Relaxed crystal structures

EuAl2O(BO3)2 (R32), relaxed in r2SCAN:
{"group": "R32", "cell": {"a": 4.901, "c": 24.067}, "sites": [["Eu", "3a", 0, 0, 0], ["Al", "6c", 0, 0, 0.4303], ["B", "6c", 0, 0, 0.2653], ["O", "3b", 0, 0, 0.5], ["O", "18f", 0.0295, 0.4201, 0.9342]]}

OsAlB (Cmcm), relaxed in r2SCAN:
{"group": "Cmcm", "cell": {"a": 2.853, "b": 13.231, "c": 3.562}, "sites": [["Os", "4c", 0, 0.4052, 0.25], ["Al", "4c", 0, 0.1987, 0.25], ["B", "4c", 0, 0.0328, 0.25]]}

CrAlB (Cmcm), no spin, relaxed in r2SCAN:
{"group": "Cmcm", "cell": {"a": 2.983, "b": 13.808, "c": 2.947}, "sites": [["Cr", "4c", 0, 0.416, 0.25], ["Al", "4c", 0, 0.1915, 0.25], ["B", "4c", 0, 0.0328, 0.25]]}

WTc3AlB4 (Imm2), relaxed in r2SCAN:
{"group": "Imm2", "cell": {"a": 3.019, "b": 3.042, "c": 20.206}, "sites": [["Al", "2a", 0, 0, 0], ["B", "2a", 0, 0, 0.1165], ["B", "2a", 0, 0, 0.8837], ["Tc", "2a", 0, 0, 0.5789], ["Tc", "2a", 0, 0, 0.4209], ["B", "2b", 0, 0.5, 0.668], ["B", "2b", 0, 0.5, 0.3322], ["W", "2b", 0, 0.5, 0.203], ["Tc", "2b", 0, 0.5, 0.7987]]}

MoTc3AlB4 (Pmm2), relaxed in r2SCAN:
{"group": "Pmm2", "cell": {"a": 3.014, "b": 3.043, "c": 10.116}, "sites": [["Al", "1a", 0, 0, 0], ["B", "1a", 0, 0, 0.2336], ["B", "1a", 0, 0, 0.7673], ["Tc", "1d", 0.5, 0.5, 0.1583], ["Tc", "1d", 0.5, 0.5, 0.8427], ["B", "1c", 0.5, 0, 0.3351], ["B", "1b", 0, 0.5, 0.6644], ["Mo", "1b", 0, 0.5, 0.4031], ["Tc", "1c", 0.5, 0, 0.5985]]}

MoTc3AlB4 (Pmm2), relaxed in HSE06:
{"group": "Pmm2", "cell": {"a": 2.998, "b": 3.041, "c": 10.047}, "sites": [["Al", "1a", 0, 0, 0], ["B", "1a", 0, 0, 0.2338], ["B", "1a", 0, 0, 0.767], ["Tc", "1d", 0.5, 0.5, 0.1588], ["Tc", "1d", 0.5, 0.5, 0.8414], ["B", "1c", 0.5, 0, 0.3375], ["B", "1b", 0, 0.5, 0.6628], ["Mo", "1b", 0, 0.5, 0.4022], ["Tc", "1c", 0.5, 0, 0.5979]]}

W2TcAlSi5 (I4mm), relaxed in r2SCAN:
{"group": "I4mm", "cell": {"a": 3.199, "c": 23.599}, "sites": [["Tc", "2a", 0, 0, 0], ["Si", "2a", 0, 0, 0.1073], ["Si", "2a", 0, 0, 0.2167], ["W", "2a", 0, 0, 0.3268], ["Al", "2a", 0, 0, 0.4404], ["Si", "2a", 0, 0, 0.5505], ["W", "2a", 0, 0, 0.6611], ["Si", "2a", 0, 0, 0.7727], ["Si", "2a", 0, 0, 0.8825]]}

Mo2TcAlSi5 (I4mm), relaxed in r2SCAN:
{"group": "I4mm", "cell": {"a": 3.19, "c": 23.649}, "sites": [["Tc", "2a", 0, 0, 0], ["Si", "2a", 0, 0, 0.1075], ["Si", "2a", 0, 0, 0.2164], ["Mo", "2a", 0, 0, 0.3267], ["Al", "2a", 0, 0, 0.4402], ["Si", "2a", 0, 0, 0.5503], ["Mo", "2a", 0, 0, 0.6609], ["Si", "2a", 0, 0, 0.7727], ["Si", "2a", 0, 0, 0.8819]]}

W2TcAlSi5 (P4/nmm), relaxed in r2SCAN:
{"group": "P4/nmm", "origin": 2, "cell": {"a": 3.195, "c": 23.662}, "sites": [["Al", "2c", 0.25, 0.25, 0.0307], ["Tc", "2c", 0.25, 0.25, 0.909], ["Si", "2c", 0.25, 0.25, 0.1409], ["Si", "2c", 0.25, 0.25, 0.8023], ["W", "2c", 0.25, 0.25, 0.252], ["Si", "2c", 0.25, 0.25, 0.6932], ["Si", "2c", 0.25, 0.25, 0.3628], ["W", "2c", 0.25, 0.25, 0.5826], ["Si", "2c", 0.25, 0.25, 0.472]]}

W2TcAlSi5 (Fmm2), relaxed in r2SCAN:
{"group": "Fmm2", "cell": {"a": 13.576, "b": 4.521, "c": 7.858}, "sites": [["Tc", "4a", 0, 0, 0], ["Al", "4a", 0, 0, 0.3299], ["Si", "4a", 0, 0, 0.6571], ["W", "8d", 0.332, 0, 0.0033], ["Si", "8d", 0.3366, 0, 0.3362], ["Si", "8d", 0.3322, 0, 0.6666]]}
